Relaxed structures: amorphous Ga30In10Te60

A learned potential made each cell by melting and quenching, and DFT then relaxed it at 0 K.

A cell of the glass, with its volume free (Ga30In10Te60), relaxed in r2SCAN+rVV10:
100
Lattice="14.8803 0 0 0 14.8803 0 0 0 14.8803" pbc="T T T"
Ga 9.135 4.741 0.072
Ga 5.145 10.06 0.081
Te 6.314 7.712 0.166
Ga 0.204 10.649 0.364
Te 5.044 3.025 0.538
Ga 0.157 2.794 0.632
Te 10.972 2.819 0.632
Ga 9.331 0.762 0.761
Te 13.028 9.199 0.885
Te 6.51 12.267 0.876
Te 10.665 13.251 1
Te 13.951 5.08 1.145
In 3.852 0.586 1.409
Te 0.689 12.555 2.098
Te 2.903 5.996 2.154
Ga 8.796 11.753 2.241
Te 9.392 9.198 2.307
In 13.082 14.147 2.298
Te 1.42 1.584 2.585
Ga 6.646 3.199 2.621
Te 8.42 5.128 2.557
Te 7.745 0.794 2.891
In 6.879 7.856 3.144
Te 11.788 2.14 3.351
Te 4.566 9.935 3.356
Ga 5.715 12.254 3.415
Ga 2.564 3.744 3.49
Ga 13.325 4.374 3.548
Te 0.171 8.843 3.626
Te 4.208 14.292 3.89
In 4.934 6.257 4.316
Ga 1.493 6.757 4.297
Te 4.919 3.373 4.698
Te 8.129 12.378 4.704
Te 11.731 6.137 4.822
Te 13.567 14.792 4.969
Te 11.894 10.727 5.132
Te 0.577 4.404 5.183
Ga 13.278 8.289 5.432
In 8.794 1.402 5.47
In 3.331 10.084 5.907
Te 8.341 7.996 6.048
Ga 9.46 10.336 6.05
Te 8.882 4.094 6.151
Te 3.128 7.209 6.343
Te 0.937 11.407 6.342
Ga 12.407 13.02 6.508
Te 4.877 12.509 6.744
Te 6.326 0.945 7.089
Te 2.051 0.917 7.188
Te 10.287 14.61 7.188
Ga 12.608 5.464 7.315
Ga 2.361 13.216 7.525
Te 12.882 2.744 7.719
Te 14.234 7.437 7.686
Ga 7.363 3.213 8.071
Ga 7.411 8.985 8.296
Ga 14.749 0.712 8.526
Te 5.747 5.193 8.488
Te 8.957 11.162 8.531
Ga 8.088 14.791 8.744
Te 4.876 9.435 8.833
Te 13.563 13.253 8.827
Te 10.568 5.734 8.994
Ga 5.152 12.126 9.33
Te 1.593 4.663 9.397
Ga 11.128 3.203 9.608
Te 1.465 9.271 9.795
Te 8.775 2.124 10.092
Te 2.867 13.063 10.213
Ga 4.125 4.477 10.355
Te 7.939 7.557 10.544
Te 7.076 13.306 10.607
Te 12.101 9.276 10.668
Ga 1.596 6.942 10.849
Ga 9.529 9.679 10.764
Te 4.838 2.006 11.121
Te 0.266 0.886 11.185
Ga 5.467 8.326 11.19
In 11.937 6.414 11.489
In 14.876 3.816 11.65
In 2.457 10.681 11.961
Te 12.081 3.456 12.053
Te 3.913 6.434 12.207
Ga 2.597 1.322 12.323
Te 5.418 10.651 12.389
Te 14.577 6.649 12.641
Te 7.729 4.604 12.814
Te 14.583 11.907 12.887
Te 9.17 10.854 13.155
Ga 6.52 2.379 13.278
In 12.049 10.217 13.361
Te 7.949 0.241 13.532
Te 1.955 3.487 13.717
Te 3.182 14.11 13.876
Te 10.643 6.824 14.163
Te 13.651 0.671 14.642
Ga 8.767 8.63 14.622
Te 2.504 9.428 14.619
Ga 0.659 13.725 14.604

A cell of the glass, with its volume free (Ga30In10Te60), relaxed in r2SCAN+rVV10:
100
Lattice="14.8439 0 0 0 14.8439 0 0 0 14.8439" pbc="T T T"
Te 12.487 10.172 0.216
Te 11.601 6.305 0.375
Ga 13.697 7.893 0.433
Te 2.797 0.413 0.465
Ga 0.31 1.109 0.832
Te 4.237 8.63 0.806
Te 1.766 11.633 0.753
Te 0.303 3.801 0.857
Te 4.361 4.388 0.936
Ga 5.975 10.468 0.875
Te 7.413 1.471 1.115
Te 7.683 6.177 1.617
Ga 12.718 4.382 1.762
Te 10.96 2.417 1.933
Ga 6.695 3.771 2.268
Te 0.555 7.434 2.368
In 8.018 13.579 2.498
Ga 1.191 9.984 2.697
In 10.082 6.725 2.988
Te 14.402 14.516 2.965
In 5.803 7.835 3.105
In 2.75 3.838 3.21
Te 7.024 10.565 3.407
Te 10.879 9.4 3.481
Ga 12.075 0.776 3.787
Te 10.658 13.409 4.038
Te 3.737 1.21 4.127
Te 12.212 5.322 4.241
Te 3.607 6.371 4.247
In 13.352 8.049 4.343
Te 3.215 12.624 4.306
Te 3.179 9.803 4.54
Te 14.275 10.882 4.508
Ga 1.113 1.011 4.646
Te 0.37 3.506 4.634
Te 6.849 3.407 4.847
Ga 5.586 12.086 5.174
Te 6.816 14.362 5.333
Ga 5.218 5.144 5.92
Te 9.027 6.69 5.921
Te 12.197 2.195 5.951
Ga 10.111 9.087 5.996
Ga 1.116 9.808 6.235
Ga 9.128 13.517 6.177
Te 0.505 7.209 6.494
Te 6.399 7.462 6.575
Ga 3.565 1.781 6.726
Te 1.245 0.462 7.272
Te 8.951 11.123 7.286
Te 13.066 12.916 7.284
Te 3.356 4.186 7.577
Te 12.197 9.091 7.636
Ga 12.133 0.398 7.833
Te 5.378 11.518 7.857
In 0.07 3.566 7.979
Te 9.478 0.449 8.184
Te 5.312 0.686 8.334
In 3.154 13.331 8.345
Te 3.699 7.48 8.411
Ga 11.323 11.484 8.547
Te 1.232 10.944 8.573
Te 10.948 4.874 8.798
Ga 3.611 9.94 9.116
Te 6.724 4.351 9.322
Te 0.06 6.823 9.288
Ga 12.311 7.142 9.486
Te 13.368 1.269 9.948
Ga 5.683 6.761 9.904
Te 7.931 8.223 9.985
Ga 8.853 5.697 10.15
In 3.874 1.598 10.614
Ga 9.649 14.302 10.636
Ga 11.811 3.143 10.753
Te 10.993 12.136 11.059
Te 7.406 12.666 11.081
Te 2.729 13.876 11.246
Te 11.278 8.316 11.56
Te 4.299 10.045 11.725
Te 14.593 11.666 11.849
Te 9.681 1.806 11.982
Ga 6.499 4.278 12.013
Te 2.252 3.548 12.058
Ga 4.921 12.652 12.096
Te 13.076 4.865 12.164
Te 4.959 6.41 12.494
Ga 13.315 9.513 12.594
Te 5.861 1.813 12.691
Te 8.88 5.228 12.801
In 7.479 7.774 12.798
Ga 14.628 3.034 13.091
Te 0.445 7.66 13.083
In 1.78 10.177 13.179
Te 13.729 0.622 13.575
Ga 8.032 12.373 13.625
Ga 3.687 2.479 14.073
Te 8.352 9.8 14.559
Ga 14.001 12.59 14.583
Ga 9.753 1.14 14.676
Te 5.622 12.915 14.731
Te 10.198 13.399 14.709

A cell of the glass, with its volume free (Ga30In10Te60), relaxed in r2SCAN+rVV10:
100
Lattice="14.9375 0 0 0 14.9375 0 0 0 14.9375" pbc="T T T"
Ga 3.867 13.43 0.417
Te 6.439 13.434 0.414
Te 9.15 9.993 0.679
Te 10.555 13.763 0.69
Te 13.441 5.891 0.77
Ga 11.432 11.302 1.187
Te 13.457 2.383 1.286
Te 8.584 5.787 1.316
Ga 0.878 4.897 1.536
Ga 9.857 3.437 1.607
Ga 4.867 4.789 1.71
Ga 7.153 11.334 1.8
Te 4.077 2.354 1.918
Te 2.874 6.544 1.931
Te 5.612 9.247 2.004
In 12.674 14.85 2.245
Te 12.381 8.156 2.404
Te 0.851 9.43 2.426
Te 0.097 13.393 2.449
Ga 9.75 8.012 2.484
Te 8.141 1.805 2.662
Ga 9.319 14.462 2.97
In 3.34 10.374 3.228
Te 3.513 13.254 3.248
Te 0.66 2.909 3.296
Te 11.546 4.284 3.658
Te 6.48 5.238 3.707
Te 11.888 10.816 3.782
Ga 14.529 11.14 3.858
Te 7.996 12.407 4.109
Ga 4.877 3.126 4.273
Ga 5.689 13.598 4.717
In 2.512 6.468 4.77
Te 14.65 6.838 4.84
Te 11.333 14.643 4.774
Ga 14.101 4.347 4.92
Te 8.789 8.167 4.87
Ga 11.167 2.258 5.331
In 9.805 5.689 5.543
Te 6.056 1.126 5.558
Te 4.023 8.779 5.568
Te 3.38 4.229 6.133
Te 0.909 11.482 6.291
Te 1.722 0.66 6.524
Te 13.391 2.631 6.847
Te 9.065 3.13 6.752
Te 4.785 12.743 7.115
Ga 4.16 0.394 7.321
Ga 2.137 9.287 7.323
Te 12.005 10.086 7.452
Te 7.896 10.558 7.948
Te 11.446 6.084 7.954
Te 6.943 6.659 8.054
Te 8.565 14.73 8.113
Ga 14.012 11.603 8.179
Ga 11.258 3.462 8.265
Te 0.582 7.296 8.292
Te 13.311 14.083 8.655
Ga 6.907 12.864 8.752
Ga 0.876 0.087 8.892
Ga 2.553 3.364 8.946
Ga 9.219 6.647 9.339
Ga 6.266 8.839 9.274
Ga 10.17 10.699 9.266
Te 4.952 1.832 9.355
Te 3.743 9.828 9.474
In 13.022 8.372 9.788
Te 2.269 13.297 10.268
Te 11.503 2.003 10.432
In 2.39 7.517 10.422
Ga 9.494 0.213 10.462
Te 0.67 2.104 10.643
Te 4.018 5.272 10.645
Te 14.778 10.583 10.564
Te 8.495 4.579 10.876
Te 10.308 8.584 10.887
Te 13.321 5.628 11.229
Te 6.084 12.399 11.193
Te 10.466 12.576 11.163
In 13.295 12.897 11.309
In 5.447 0.17 11.585
Te 6.94 8.899 11.841
Ga 1.611 0.104 12.069
In 10.938 4.451 12.376
Ga 7.629 6.465 12.546
Te 8.059 0.81 12.586
Ga 3.199 5.506 13.098
Te 1.657 7.803 13.182
Ga 8.216 12.867 13.192
Ga 14.715 5.918 13.402
Te 14.261 14.513 13.405
Te 3.591 0.724 13.733
Te 9.934 6.778 13.894
Te 1.36 3.809 14.044
In 4.527 9.064 14
Te 2.456 11.607 14.2
Te 5.569 5.832 14.273
Te 13.125 10.618 14.282
Te 11.015 2.473 14.419
Ga 0.024 12.354 14.894

A cell of the glass, with its volume free (Ga30In10Te60), relaxed in r2SCAN+rVV10:
100
Lattice="14.9671 0 0 0 14.9671 0 0 0 14.9671" pbc="T T T"
Te 3.82 6.611 0.154
Te 12.037 9.34 0.219
Te 5.181 10.572 0.272
Ga 7.748 10.181 0.419
Ga 14.073 10.871 0.624
In 5.446 13.408 0.882
Te 13.464 2.801 0.984
Te 1.663 1.365 1.059
Te 14.888 6.4 1.599
Te 10.435 6.011 1.961
Ga 12.614 7.687 2.101
In 0.316 13.996 2.272
Te 5.717 2.026 2.354
Ga 11.534 3.658 2.448
Te 9.676 1.76 2.522
Te 8.716 9.532 2.717
Te 0.271 11.169 2.956
Te 11.149 12.525 2.991
Ga 3.292 1.3 3.15
Te 7.056 13.62 3.108
Te 6.495 6.216 3.19
Ga 11.42 0 3.735
In 0.855 8.46 3.706
Te 4.515 10.369 3.871
Ga 7.072 11.182 3.86
Te 13.86 1.001 3.968
Te 2.898 13.876 4.093
Ga 8.934 5.881 4.162
Te 2.773 6.393 4.438
Ga 5.001 7.877 4.595
Te 12.947 8.556 4.586
In 5.865 3.872 4.764
Te 12.705 4.233 4.878
Te 3.213 2.796 5.298
Te 8.844 3.523 5.433
In 10.676 12.191 5.694
Ga 11.874 6.553 5.9
Te 9.335 7.408 6.27
Te 8.036 11.191 6.324
In 3.988 0.015 6.444
Ga 13.633 14.913 6.351
Te 6.89 0.525 6.516
Ga 3.998 10.475 6.48
Te 10.949 14.954 6.453
Te 1.53 9.611 6.739
Te 0.252 12.922 6.696
Ga 2.805 7.347 6.932
Te 5.362 8.264 7.209
Ga 12.834 3.58 7.484
Ga 8.32 5.221 7.464
Te 5.74 4.761 7.589
Te 11.774 10.531 7.681
Te 14.8 1.853 7.848
Ga 6.991 13.124 7.763
Te 4.42 12.49 8.092
Te 13.15 6.13 8.247
Ga 6.001 2.25 8.363
Te 2.107 5.627 8.683
Te 3.51 1.545 8.968
In 14.194 11.935 9.061
Te 11.168 2.553 9.317
Ga 9.97 10.828 9.567
Te 8.88 13.418 9.672
Ga 13.352 1.181 9.973
Te 8.828 5.934 10.019
Te 7.481 9.87 10.206
In 11.514 5.186 10.422
Ga 1.793 7.534 10.357
Te 14.705 9.284 10.352
Te 12.451 13.698 10.548
Te 7.441 1.917 10.563
Te 3.676 9.342 10.991
Te 5.339 5.924 11.218
Te 1.389 13.046 11.168
In 4.904 0.77 11.31
Te 11.355 9.488 11.388
Ga 7.394 12.236 11.56
Ga 7.376 4.317 11.667
Ga 1.449 10.542 11.894
Te 4.959 13.02 11.978
Te 14.707 1.727 12.181
Te 1.017 5.934 12.371
Ga 9.029 9.551 12.373
Ga 14.297 14.006 12.501
Te 10.755 1.114 12.902
Ga 3.524 5.141 12.902
Te 12.14 5.398 13.071
In 5.241 8.286 13.216
Te 3.679 2.525 13.318
Ga 12.567 2.862 13.513
Te 9.019 11.897 13.711
Te 7.135 0.087 14.107
Te 7.965 7.854 14.051
Te 7.883 4.054 14.304
Te 1.429 10.061 14.442
Ga 1.282 7.42 14.584
Ga 5.892 2.335 14.728
Ga 9.179 1.635 14.823
Te 2.908 14.13 14.823
Te 13.406 13.356 14.858

A cell of the glass, with its volume free (Ga30In10Te60), relaxed in r2SCAN+rVV10:
100
Lattice="15.0406 0 0 0 15.0406 0 0 0 15.0406" pbc="T T T"
Ga 7.003 1.267 0.214
Ga 10.027 4.744 0.193
Ga 7.305 10.914 0.307
Ga 1.336 11.935 0.543
Te 5.781 12.905 0.807
Te 14.41 10.2 1.086
Te 12.418 14.875 1.096
In 13.353 2.958 1.244
Ga 1.747 4.991 1.169
Te 5.921 8.845 1.161
Ga 9.907 14.245 1.211
Te 9.857 11.586 1.342
Ga 0.875 8.104 1.797
Te 6.572 4.605 1.933
Te 14.452 5.869 2.343
In 8.108 7.334 2.349
Te 7.98 0.527 2.577
Te 10.683 4.123 2.648
In 4.423 10.874 2.65
Te 2.254 12.823 2.888
Ga 8.399 3.092 3.172
Te 3.231 4.659 3.287
Te 10.974 8.073 3.463
Ga 0.499 10.905 3.452
Ga 11.026 10.703 3.604
Te 0.218 1.793 3.791
Te 4.687 0.73 3.856
Te 2.186 8.914 3.91
Ga 0.845 4.464 4.213
Te 13.325 12.005 4.406
Te 6.312 11.61 4.718
Te 11.237 0.162 4.935
Te 7.079 7.684 5.168
Ga 13.204 1.78 5.491
In 2.348 0.984 5.58
Ga 9.578 8.4 5.646
Ga 5.08 13.762 5.582
Te 7.815 3.59 5.682
Te 12.504 4.367 5.762
Ga 5.714 1.982 5.993
Te 9.942 11.025 6.07
In 9.286 1.266 6.562
Te 0.073 5.052 6.612
Ga 5.911 9.707 6.558
Ga 12.547 10.84 6.682
Te 2.764 13.486 6.782
Te 13.759 8.593 6.85
Te 3.615 2.997 7.142
Te 6.858 14.917 7.34
Te 3.507 9.464 7.369
Te 10.046 6.595 7.47
Te 14.213 1.496 7.926
Ga 12.465 3.516 8.318
Te 5.912 5.789 8.346
Ga 12.259 7.513 8.643
Te 13.525 12.409 8.563
Te 7.56 9.865 8.716
Ga 4.037 7.537 9.016
In 4.309 0.532 9.057
Te 10.269 2.228 9.084
Te 1.915 6.048 9.103
Ga 8.008 7.248 9.059
In 12.086 14.954 9.162
Te 9.794 13.093 9.611
Te 13.014 5.411 10.011
Ga 11.786 11.556 10.334
Te 11.131 9.021 10.549
Te 1.639 12.513 10.734
Ga 6.422 4.781 10.798
Te 6.752 2.15 10.934
Ga 2.38 4.336 10.987
Ga 6.218 10.411 11.007
Te 5.561 12.971 11.017
Te 2.4 1.685 11.101
Te 0.232 8.574 11.241
Te 8.365 6.381 11.441
Te 4.346 8.639 11.448
Te 13.553 0.502 11.577
Ga 2.164 10.252 11.912
In 8.197 12.971 11.92
Ga 4.6 2.336 12.433
Ga 14.777 13.286 12.356
Te 0.124 4.425 12.466
Ga 13.006 9.25 12.455
Te 4.403 4.998 12.556
Te 8.244 10.314 12.899
Te 12.557 11.859 12.874
Ga 0.162 6.939 13.362
In 3.711 13.635 13.444
Te 11.781 3.774 13.572
In 11.69 0.972 13.663
Te 8.927 14.978 13.777
Te 12.828 7.447 14.295
Te 3.205 10.686 14.265
Te 7.622 3.784 14.539
Te 1.226 3 14.607
Te 0.699 14.222 14.576
Te 2.361 7.173 14.84
Te 4.471 1.407 14.891
Te 9.34 7.218 14.866

A cell of the glass, with its volume free (Ga30In10Te60), relaxed in r2SCAN+rVV10:
100
Lattice="14.8794 0 0 0 14.8794 0 0 0 14.8794" pbc="T T T"
Te 4.709 1.217 0.092
Te 11.42 8.176 0.083
Te 0.032 0.232 0.365
Ga 4.261 3.8 0.629
Te 7.603 7.567 0.577
Ga 5.291 8.739 0.886
Ga 0.645 12.63 1.033
Te 2.806 8.144 1.131
Ga 8.413 14.117 1.141
Te 9.153 11.509 1.252
Ga 11.52 12.717 1.269
Te 10.804 0.397 1.424
Te 1.742 4.174 1.473
Te 3.216 12.512 1.456
Ga 0.887 1.834 2.337
Te 10.509 5.173 2.274
Te 6.353 3.684 2.367
Ga 4.219 14.854 2.374
Ga 7.936 5.842 2.506
Te 13.543 11.458 2.508
Ga 11.75 7.568 2.626
Ga 3.104 10.122 2.789
Te 13.325 2.861 2.951
Te 14.374 7.188 3.227
Te 5.737 10.034 3.235
Te 6.658 14.107 3.221
Te 10.191 9.143 3.941
Te 2.687 1.171 4.065
Te 3.542 6.238 4.329
In 11.365 1.275 4.411
Ga 13.848 4.941 4.524
Te 9.196 2.979 4.831
Ga 5.606 4.599 4.756
Te 10.727 13.41 4.806
Ga 5.42 8.058 4.908
Te 1.833 10.525 4.964
Ga 13.067 12.208 5.011
Te 7.553 6.428 5.097
In 7.302 1.041 5.351
Ga 0.083 8.698 5.383
Te 14.664 14.147 5.708
Te 7.943 11.273 5.835
Te 4.476 13.191 6.064
Te 0.624 3.764 6.212
Te 11.859 5.762 6.227
Ga 11.227 8.431 6.18
Te 5.118 2.576 6.386
Te 13.164 10.175 6.713
In 2.746 5.618 6.988
Ga 2.087 13.622 6.955
Ga 9.545 12.816 7.127
Te 12.082 2.127 7.237
Te 4.946 8.552 7.444
Ga 14.052 5.492 7.678
Te 0.781 7.593 7.715
Te 8.007 14.826 7.878
In 7.487 9.694 8.021
In 4.381 11.312 8.124
In 14.024 0.376 8.338
Ga 9.752 1.872 8.448
Te 9.797 8.132 8.444
Te 2.027 0.939 8.502
Te 1.627 11.612 8.684
Ga 5.886 3.402 8.844
Te 8.485 4.209 8.888
Te 11.111 12.509 9.13
Te 4.018 5.13 9.356
Ga 10.8 10.088 9.964
Te 14.257 4.611 10.103
Te 6.478 11.32 10.102
Ga 1.609 13.799 10.225
Te 5.989 1.713 10.828
Te 13.274 9.411 10.835
Te 14.011 14.132 10.863
Te 10.548 1.466 10.988
Te 7.13 7.112 11.122
Te 3.048 8.765 11.09
Ga 8.249 2.879 11.265
Ga 12.053 3.634 11.34
Te 10.863 6.011 11.445
Ga 13.393 6.801 11.537
Ga 5.557 9.132 11.537
Te 1.842 2.721 11.875
Te 3.539 13.512 11.943
Te 9.355 9.941 12.221
In 2.916 10.843 12.929
Ga 11.947 10 13.115
Ga 6.798 5.953 13.413
Te 4.302 5.413 13.518
Te 0.174 7.015 13.471
Ga 9.379 12.272 13.519
Te 12.054 12.631 13.535
Te 7.696 14.241 13.504
In 2.326 0.63 13.551
In 0.536 4.297 13.737
Te 8.334 3.817 13.758
Te 12.741 3.174 13.872
Te 5.662 10.541 13.864
Te 0.347 10.975 13.96
In 10.868 5.32 14.242
